Relaxed structures: Fm-3m Pd(111) on R-3m Sr3V2O8(0001)

4 cells of Pd(111) on 1 of Sr3V2O8(0001), with [01-1] along [1-210]; the film is strained by +1.2% and +1.2% in the plane and −1.0% along its normal. The learned potential PET-MAD placed the film on the substrate, for up to three pairs of terminations. DFT then relaxed up to 6 Å on each side of the interface, with the rest of the substrate held and the rest of the film rigid, and the same atoms of each slab alone.

The interface (O24Pd24Sr9V6), relaxed in r2SCAN+rVV10:
63
Lattice="5.5787 0 0 -2.7894 4.8313 0 0 0 44.8" pbc="T T F"
Sr 5.482 0.011 6.54
O 2.416 0.122 6.782
O 4.235 2.178 6.969
O 1.511 2.726 7.169
V 2.739 1.606 7.553
O -2.598 4.674 8.82
Sr -0.165 3.414 8.958
O 2.885 1.289 9.226
V 5.573 0.002 10.498
O -0.07 1.635 10.993
O 1.397 3.991 11.03
O -1.423 4.078 11.165
Sr 2.789 1.61 11.638
Sr 0 3.221 13.058
O 1.395 0.806 13.656
O 4.183 0.806 13.656
O 2.789 3.22 13.656
V 0 0 14.241
O 0 3.221 15.468
Sr 2.789 1.61 15.704
O 0 0 15.939
V 0 3.221 17.166
O 2.789 0.001 17.751
O 1.395 2.415 17.751
O 4.183 2.415 17.751
Sr 0 0 18.349
Sr 2.789 1.61 19.77
O 1.328 4.001 20.192
O -0.005 1.572 20.398
O -1.454 3.996 20.37
V -0.021 3.214 20.871
O 3.137 1.762 22.265
Sr 2.506 4.659 22.418
O 0.246 3.415 22.529
V 2.691 1.546 23.915
O 1.174 0.816 24.119
O 3.913 0.633 24.71
O 2.65 3.091 24.653
Sr -0.135 3.066 24.784
Pd 3.911 0.643 27.064
Pd 2.521 3.069 27.085
Pd 1.117 0.646 27.192
Pd -0.287 3.063 27.47
Pd 2.539 1.452 29.378
Pd -0.273 1.403 29.479
Pd -1.7 3.88 29.494
Pd 1.171 3.885 29.454
Pd 1.133 2.248 31.645
Pd 3.907 2.248 31.649
Pd -0.266 4.673 31.647
Pd 2.514 4.668 31.676
Pd 1.127 0.642 33.861
Pd 3.916 0.642 33.861
Pd -0.268 3.057 33.861
Pd 2.521 3.057 33.861
Pd -0.265 1.446 36.06
Pd 2.524 1.446 36.06
Pd -1.66 3.862 36.06
Pd 1.129 3.862 36.06
Pd 1.128 2.254 38.288
Pd 3.917 2.254 38.288
Pd -0.267 4.67 38.288
Pd 2.523 4.67 38.288

The strained slab of Fm-3m Pd(111) alone (Pd24), relaxed in r2SCAN+rVV10:
24
Lattice="5.5787 0 0 -2.7894 4.8313 0 0 0 25.6" pbc="T T F"
Pd 1.139 0.652 7.276
Pd 3.93 0.655 7.274
Pd -0.254 3.071 7.276
Pd 2.532 3.069 7.276
Pd -0.268 1.453 9.502
Pd 2.523 1.454 9.503
Pd -1.663 3.87 9.504
Pd 1.127 3.869 9.502
Pd 1.117 2.252 11.701
Pd 3.904 2.253 11.699
Pd -0.276 4.668 11.698
Pd 2.511 4.672 11.7
Pd 1.116 0.641 13.899
Pd 3.905 0.641 13.899
Pd -0.279 3.057 13.899
Pd 2.51 3.057 13.899
Pd -0.277 1.446 16.099
Pd 2.513 1.446 16.099
Pd -1.671 3.861 16.099
Pd 1.118 3.861 16.099
Pd 1.117 2.254 18.326
Pd 3.906 2.254 18.326
Pd -0.278 4.669 18.326
Pd 2.512 4.669 18.326
